Relaxed surfaces of ScZr2N3 (Pnma)

Miller indices refer to the conventional cell with roughly a = 6.4 Å, b = 4.6 Å, c = 9.7 Å. A slab's termination, or an adsorbate's site, needn't be the most stable one. Unless it was free, the lattice is the bulk crystal's, which may come from another functional.

A (010) slab (36 N, 12 Sc and 24 Zr atoms), relaxed in r2SCAN:
72
Lattice="6.4376 0 0 0 9.6566 0 0 0 26.4029" pbc="T T F"
N 2.415 2.415 7.503
N 5.634 2.414 7.503
N 2.416 5.635 7.512
N 5.63 5.625 7.458
N 2.411 8.86 7.458
N 5.635 8.85 7.512
Sc 0.805 0.79 7.573
Zr 4.022 0.812 7.618
Zr 0.803 4.016 7.618
Sc 4.024 4.039 7.573
Zr 4.026 7.225 7.62
Zr 0.807 7.26 7.62
N 0.8 0.798 9.761
N 4.041 0.784 9.753
Zr 2.421 2.426 9.803
Zr 5.64 2.403 9.803
N 0.822 4.044 9.753
N 4.019 4.03 9.761
Sc 2.427 5.605 9.802
Zr 5.624 5.625 9.794
N 0.804 7.241 9.751
N 4.023 7.244 9.751
Zr 2.406 8.86 9.794
Sc 5.646 8.88 9.802
Zr 4.029 0.807 12.029
Zr 0.81 4.021 12.029
Zr 4.018 7.225 12.035
Zr 0.8 7.26 12.035
Sc 0.803 0.783 12.068
N 2.414 2.411 12.103
N 5.633 2.417 12.103
Sc 4.021 4.045 12.068
N 2.421 5.625 12.078
N 5.622 5.612 12.104
N 2.403 8.873 12.104
N 5.64 8.86 12.078
N 0.798 0.797 14.325
N 4.035 0.784 14.299
N 0.816 4.044 14.299
N 4.016 4.031 14.325
Sc 2.416 5.611 14.335
N 0.805 7.24 14.3
N 4.024 7.245 14.3
Sc 5.635 8.874 14.335
Zr 2.419 2.432 14.368
Zr 5.638 2.397 14.368
Zr 5.627 5.636 14.374
Zr 2.409 8.849 14.374
Sc 0.792 0.777 16.601
Zr 4.032 0.797 16.609
Zr 0.813 4.031 16.609
Sc 4.011 4.051 16.601
N 2.419 5.627 16.642
N 5.615 5.613 16.65
Zr 4.016 7.231 16.6
Zr 0.797 7.254 16.6
N 2.397 8.872 16.65
N 5.638 8.858 16.642
N 2.415 2.413 16.652
N 5.633 2.415 16.652
Zr 2.412 2.432 18.783
Zr 5.63 2.397 18.783
Sc 2.414 5.618 18.83
Zr 5.634 5.64 18.785
Zr 2.415 8.844 18.785
Sc 5.633 8.867 18.83
N 0.803 0.806 18.891
N 4.027 0.797 18.945
N 0.808 4.031 18.945
N 4.021 4.022 18.891
N 0.804 7.243 18.9
N 4.022 7.242 18.9

A (203) slab (60 N, 20 Sc and 40 Zr atoms), relaxed in r2SCAN:
120
Lattice="4.5611 0 0 0 27.3127 0 0 0 24.1509" pbc="T T F"
N 1.14 2.28 7.417
N 3.421 -0.001 7.508
N 3.421 4.568 7.503
N 1.14 6.842 7.53
N 3.421 9.124 7.478
N 3.421 13.667 7.524
N 1.14 15.924 7.537
N 1.14 20.478 7.511
N 3.421 22.749 7.493
N 1.14 25.023 7.473
Zr 1.14 0.026 7.612
Zr 3.421 2.279 7.611
Zr 1.14 4.551 7.635
Zr 3.421 6.846 7.643
Zr 1.14 9.133 7.642
N 1.14 11.394 7.552
Sc 3.421 11.374 7.615
Zr 1.14 13.65 7.64
Sc 3.421 15.948 7.589
Sc 1.14 18.183 7.592
N 3.421 18.208 7.551
Zr 3.421 20.49 7.626
Sc 1.14 22.756 7.562
Zr 3.421 25.012 7.618
Zr 1.14 2.267 9.768
N 3.421 2.277 9.772
N 1.14 4.577 9.77
Sc 3.421 4.569 9.806
Sc 1.14 6.819 9.823
N 3.421 6.819 9.775
N 1.14 9.111 9.788
Zr 3.421 9.134 9.808
Sc 1.14 11.396 9.821
N 3.421 11.395 9.793
N 1.14 13.637 9.797
Zr 3.421 13.655 9.811
Zr 1.14 15.947 9.818
N 3.421 15.93 9.791
N 1.14 18.218 9.777
Zr 3.421 18.187 9.812
Zr 1.14 20.489 9.814
N 3.421 20.469 9.801
N 1.14 22.753 9.769
Zr 3.421 22.757 9.812
Zr 1.14 25.021 9.797
N 3.421 25.065 9.765
N 1.14 27.3 9.767
Sc 3.421 27.305 9.823
Sc 1.14 0.012 12.029
N 3.421 0 12.039
Zr 1.14 4.555 12.036
N 1.14 6.832 12.034
Sc 3.421 20.509 12.042
Zr 3.421 25.046 12.031
N 1.14 2.249 12.066
Zr 3.421 2.268 12.072
N 3.421 4.545 12.068
Zr 3.421 6.82 12.074
Zr 1.14 9.112 12.077
N 3.421 9.1 12.117
N 1.14 11.387 12.083
Zr 3.421 11.378 12.115
Zr 1.14 13.665 12.079
N 3.421 13.683 12.085
N 1.14 15.933 12.111
Sc 3.421 15.921 12.122
Zr 1.14 18.199 12.12
N 3.421 18.214 12.079
N 1.14 20.497 12.077
Sc 1.14 22.736 12.109
N 3.421 22.748 12.074
N 1.14 25.031 12.072
Zr 1.14 2.277 14.34
Sc 3.421 4.537 14.33
Zr 1.14 6.798 14.343
Sc 3.421 9.114 14.328
Sc 1.14 11.363 14.345
Sc 1.14 15.94 14.328
Zr 1.14 20.488 14.339
Zr 3.421 22.756 14.337
Zr 1.14 25.058 14.339
Zr 3.421 27.298 14.333
N 1.14 0.002 14.36
N 3.421 2.296 14.354
N 1.14 4.537 14.358
N 3.421 6.821 14.363
N 1.14 9.113 14.376
N 3.421 11.356 14.381
N 1.14 13.655 14.378
Zr 3.421 13.666 14.383
N 3.421 15.945 14.383
N 1.14 18.18 14.386
Zr 3.421 18.224 14.353
N 3.421 20.492 14.382
N 1.14 22.776 14.35
N 3.421 25.027 14.373
Zr 3.421 2.282 16.511
Sc 1.14 4.558 16.536
Zr 3.421 6.799 16.508
Zr 1.14 9.087 16.508
Zr 3.421 11.382 16.516
Zr 1.14 13.653 16.54
Zr 3.421 15.906 16.539
Zr 1.14 18.233 16.533
Zr 1.14 22.755 16.525
N 3.421 0.008 16.614
N 1.14 2.265 16.627
N 3.421 4.538 16.599
N 3.421 9.09 16.621
N 1.14 11.365 16.648
N 1.14 15.934 16.643
Sc 3.421 20.489 16.589
N 3.421 22.767 16.64
N 1.14 25.038 16.6
Sc 3.421 25.062 16.559
Sc 1.14 27.297 16.562
N 1.14 6.808 16.673
N 3.421 13.653 16.734
N 3.421 18.222 16.677
N 1.14 20.496 16.658

A (102) slab (36 N, 12 Sc and 24 Zr atoms), relaxed in r2SCAN:
72
Lattice="4.5611 0 0 0 16.0941 0 0 0 26.2943" pbc="T T F"
N 1.14 15.033 7.533
Sc 3.421 15.015 7.539
N 3.421 12.959 7.825
Zr 1.14 12.928 7.967
N 1.14 10.723 8.197
Sc 3.421 10.729 8.27
N 3.421 8.508 8.443
Zr 1.14 8.54 8.603
N 1.14 6.28 8.813
Zr 3.421 6.295 8.929
N 3.421 4.052 9.113
Zr 1.14 4.065 9.253
N 1.14 1.837 9.414
Zr 3.421 1.871 9.535
N 3.421 15.616 9.648
Zr 1.14 15.73 9.587
N 1.14 13.34 10.075
Zr 3.421 13.334 10.104
Sc 1.14 11.084 10.45
N 3.421 11.092 10.41
N 1.14 8.839 10.732
Zr 3.421 8.865 10.748
N 3.421 6.581 11.045
Sc 1.14 6.594 11.093
N 1.14 4.35 11.361
Sc 3.421 4.365 11.406
Zr 1.14 2.043 11.728
N 3.421 2.089 11.699
N 1.14 15.937 11.978
Sc 3.421 15.92 11.979
Zr 1.14 13.714 12.33
N 3.421 13.721 12.341
N 1.14 11.441 12.651
Zr 3.421 11.432 12.677
Zr 1.14 9.184 12.985
N 3.421 9.179 13.023
N 1.14 6.915 13.272
Zr 3.421 6.911 13.309
Zr 1.14 4.662 13.617
N 3.421 4.653 13.644
N 1.14 2.373 13.954
Zr 3.421 2.38 13.964
Sc 1.14 0.174 14.316
N 3.421 0.157 14.316
N 1.14 14.005 14.595
Zr 3.421 14.051 14.566
Sc 1.14 11.729 14.888
N 3.421 11.744 14.933
N 1.14 9.513 15.25
Sc 3.421 9.5 15.201
Zr 1.14 7.229 15.547
N 3.421 7.255 15.563
Sc 3.421 5.01 15.845
N 1.14 5.002 15.884
Zr 1.14 2.76 16.19
N 3.421 2.754 16.219
N 1.14 0.478 16.646
Zr 3.421 0.364 16.708
Zr 1.14 14.223 16.759
N 3.421 14.257 16.88
Zr 3.421 12.03 17.041
N 1.14 12.042 17.181
Zr 1.14 9.799 17.365
N 3.421 9.814 17.482
Zr 3.421 7.554 17.691
N 1.14 7.586 17.852
Sc 1.14 5.365 18.024
N 3.421 5.371 18.098
Zr 3.421 3.166 18.327
N 1.14 3.135 18.47
Sc 1.14 1.079 18.755
N 3.421 1.061 18.761

A (101) slab (24 N, 8 Sc and 16 Zr atoms), relaxed in r2SCAN:
48
Lattice="4.5611 0 0 0 11.6057 0 0 0 25.2674" pbc="T T F"
Sc 1.14 3.607 7.545
N 3.421 3.591 7.532
N 1.14 5.649 7.944
Zr 3.421 5.661 8.069
N 3.421 7.845 8.43
Sc 1.14 7.843 8.504
N 1.14 10.027 8.822
Zr 3.421 10.001 8.983
N 3.421 0.595 9.315
Zr 1.14 0.566 9.373
Zr 3.421 2.789 9.557
N 1.14 2.897 9.597
Zr 1.14 5.149 10.205
N 3.421 5.133 10.16
N 1.14 7.367 10.659
Zr 3.421 7.378 10.714
Zr 1.14 9.567 11.127
N 3.421 9.619 11.104
N 1.14 0.219 11.496
Sc 3.421 0.209 11.571
Zr 1.14 2.457 11.91
N 3.421 2.467 11.87
N 1.14 4.705 12.403
Sc 3.421 4.699 12.374
Sc 1.14 6.907 12.893
N 3.421 6.9 12.864
N 1.14 9.138 13.397
Zr 3.421 9.149 13.358
Sc 1.14 11.397 13.697
N 3.421 11.386 13.771
Zr 3.421 2.039 14.141
N 1.14 1.986 14.164
Zr 1.14 4.228 14.553
N 3.421 4.238 14.609
N 1.14 6.473 15.107
Zr 3.421 6.457 15.063
N 3.421 8.708 15.67
Zr 1.14 8.816 15.71
Zr 3.421 11.04 15.894
N 1.14 11.011 15.953
Zr 1.14 1.605 16.284
N 3.421 1.579 16.445
N 1.14 3.76 16.838
Sc 3.421 3.763 16.763
Zr 1.14 5.944 17.198
N 3.421 5.957 17.323
N 1.14 8.015 17.736
Sc 3.421 7.999 17.722
